Relaxed structures: Fm-3m Pt(111) on C2/m TaSb2(20-1)

12 cells of Pt(111) on 3 of TaSb2(20-1), with [2-31] along [112]; the film is strained by +2.8% and −3.7% in the plane and +0.7% along its normal. The learned potential PET-MAD placed the film on the substrate, for up to three pairs of terminations. DFT then relaxed up to 6 Å on each side of the interface, with the rest of the substrate held and the rest of the film rigid, and the same atoms of each slab alone.

The interface (Pt72Sb36Ta18), relaxed in r2SCAN+rVV10:
126
Lattice="1.8359 7.2341 0 -11.0156 0 0 0 0 40.32" pbc="T T F"
Sb -7.349 6.506 6.825
Sb -3.677 6.506 6.825
Sb -0.006 6.506 6.825
Sb -7.348 2.455 7.074
Sb -3.676 2.455 7.074
Sb -0.004 2.455 7.074
Ta -9.186 4.561 7.941
Ta -5.514 4.561 7.941
Ta -1.842 4.561 7.941
Ta -7.347 0.157 9.004
Ta -3.676 0.157 9.004
Ta -0.004 0.157 9.004
Sb -9.185 2.238 9.55
Sb -5.513 2.238 9.55
Sb -1.841 2.238 9.55
Sb -7.346 5.35 9.975
Sb -3.675 5.35 9.975
Sb -0.003 5.35 9.975
Sb -9.18 7.207 11.917
Sb -5.508 7.207 11.917
Sb -1.836 7.207 11.917
Sb -9.18 3.079 12.239
Sb -5.508 3.079 12.239
Sb -1.836 3.079 12.239
Ta -7.344 5.157 12.877
Ta -3.672 5.157 12.877
Ta 0 5.157 12.877
Ta -9.18 0.802 14.023
Ta -5.508 0.802 14.023
Ta -1.836 0.802 14.023
Sb -7.344 2.88 14.661
Sb -3.672 2.88 14.661
Sb 0 2.88 14.661
Sb -9.18 5.986 14.983
Sb -5.508 5.986 14.983
Sb -1.836 5.986 14.983
Sb -9.209 0.622 16.998
Sb -5.498 0.628 16.98
Sb -1.824 0.614 17.049
Sb -7.366 3.688 17.324
Sb -3.662 3.673 17.34
Sb -0.016 3.667 17.382
Ta -9.197 5.78 17.941
Ta -5.504 5.78 17.883
Ta -1.85 5.796 17.928
Ta -7.352 1.396 19.08
Ta -3.656 1.419 19.2
Ta -0.031 1.455 19.313
Sb -5.526 3.517 19.728
Sb -9.166 3.534 19.809
Sb -1.883 3.599 19.821
Sb -7.331 6.574 19.91
Sb -3.699 6.618 19.931
Sb -0.019 6.443 20.008
Pt -7.161 1.047 21.81
Pt -1.615 1.087 21.829
Pt -9.908 1.014 21.934
Pt -4.381 1.042 21.86
Pt -0.113 3.434 21.854
Pt -8.397 3.418 22.245
Pt -5.695 3.393 22.247
Pt -2.954 3.426 22.159
Pt -1.422 5.825 22.246
Pt -6.936 5.795 22.302
Pt -4.192 5.808 22.296
Pt 1.334 5.839 22.263
Pt -3.129 1.685 24.337
Pt -0.383 1.697 24.28
Pt -8.633 1.671 24.385
Pt -5.88 1.673 24.394
Pt -1.581 4.098 24.441
Pt -9.9 4.082 24.453
Pt -7.104 4.105 24.541
Pt -4.322 4.114 24.514
Pt -8.329 6.552 24.521
Pt -5.547 6.554 24.512
Pt -2.768 6.559 24.493
Pt -0.037 6.567 24.513
Pt -8.761 0.111 26.741
Pt -6.003 0.114 26.737
Pt -3.252 0.121 26.738
Pt -0.499 0.123 26.747
Pt -10.026 2.49 26.682
Pt -7.261 2.492 26.723
Pt -4.497 2.499 26.711
Pt -1.751 2.498 26.668
Pt -0.217 4.913 26.735
Pt -8.491 4.912 26.752
Pt -5.713 4.917 26.764
Pt -2.954 4.922 26.753
Pt -10.112 0.932 28.989
Pt -7.358 0.932 28.989
Pt -4.604 0.932 28.989
Pt -1.85 0.932 28.989
Pt -8.582 3.344 28.989
Pt -5.828 3.344 28.989
Pt -3.074 3.344 28.989
Pt -0.32 3.344 28.989
Pt -7.052 5.755 28.989
Pt -4.298 5.755 28.989
Pt -1.544 5.755 28.989
Pt 1.21 5.755 28.989
Pt -8.705 1.746 31.249
Pt -5.951 1.746 31.249
Pt -3.197 1.746 31.249
Pt -0.443 1.746 31.249
Pt -9.929 4.157 31.249
Pt -7.175 4.157 31.249
Pt -4.421 4.157 31.249
Pt -1.667 4.157 31.249
Pt -8.399 6.569 31.249
Pt -5.645 6.569 31.249
Pt -2.891 6.569 31.249
Pt -0.137 6.569 31.249
Pt -8.821 0.145 33.549
Pt -6.067 0.145 33.549
Pt -3.314 0.145 33.549
Pt -0.56 0.145 33.549
Pt -10.045 2.556 33.549
Pt -7.291 2.556 33.549
Pt -4.537 2.556 33.549
Pt -1.783 2.556 33.549
Pt -8.515 4.968 33.549
Pt -5.761 4.968 33.549
Pt -3.007 4.968 33.549
Pt -0.254 4.968 33.549

The strained slab of Fm-3m Pt(111) alone (Pt72), relaxed in r2SCAN+rVV10:
72
Lattice="1.8359 7.2341 0 -11.0156 0 0 0 0 25.6" pbc="T T F"
Pt -10.005 0.792 7.148
Pt -7.251 0.792 7.149
Pt -4.497 0.792 7.149
Pt -1.744 0.791 7.148
Pt -8.475 3.203 7.148
Pt -5.721 3.203 7.148
Pt -2.967 3.203 7.148
Pt -0.213 3.203 7.148
Pt -6.945 5.614 7.148
Pt -4.192 5.614 7.148
Pt -1.438 5.614 7.148
Pt 1.317 5.614 7.149
Pt -8.632 1.636 9.428
Pt -5.878 1.636 9.428
Pt -3.125 1.636 9.428
Pt -0.371 1.636 9.428
Pt -9.856 4.047 9.428
Pt -7.102 4.048 9.428
Pt -4.348 4.048 9.428
Pt -1.595 4.047 9.428
Pt -8.326 6.459 9.428
Pt -5.572 6.459 9.428
Pt -2.819 6.459 9.428
Pt -0.065 6.459 9.428
Pt -8.774 0.067 11.678
Pt -6.02 0.067 11.678
Pt -3.267 0.066 11.678
Pt -0.513 0.066 11.678
Pt -9.998 2.478 11.678
Pt -7.244 2.478 11.678
Pt -4.491 2.478 11.678
Pt -1.737 2.478 11.678
Pt -8.468 4.889 11.678
Pt -5.715 4.889 11.678
Pt -2.961 4.889 11.678
Pt -0.207 4.889 11.678
Pt -10.139 0.893 13.928
Pt -7.385 0.893 13.928
Pt -4.631 0.893 13.928
Pt -1.877 0.893 13.928
Pt -8.609 3.305 13.928
Pt -5.855 3.305 13.928
Pt -3.101 3.305 13.928
Pt -0.347 3.305 13.928
Pt -7.079 5.716 13.928
Pt -4.325 5.716 13.928
Pt -1.571 5.716 13.928
Pt 1.183 5.716 13.928
Pt -8.732 1.707 16.188
Pt -5.978 1.707 16.188
Pt -3.224 1.707 16.188
Pt -0.47 1.707 16.188
Pt -9.955 4.118 16.188
Pt -7.202 4.118 16.188
Pt -4.448 4.118 16.188
Pt -1.694 4.118 16.188
Pt -8.426 6.529 16.188
Pt -5.672 6.529 16.188
Pt -2.918 6.529 16.188
Pt -0.164 6.529 16.188
Pt -8.848 0.106 18.488
Pt -6.094 0.106 18.488
Pt -3.34 0.106 18.488
Pt -0.586 0.106 18.488
Pt -10.072 2.517 18.488
Pt -7.318 2.517 18.488
Pt -4.564 2.517 18.488
Pt -1.81 2.517 18.488
Pt -8.542 4.929 18.488
Pt -5.788 4.929 18.488
Pt -3.034 4.929 18.488
Pt -0.281 4.929 18.488
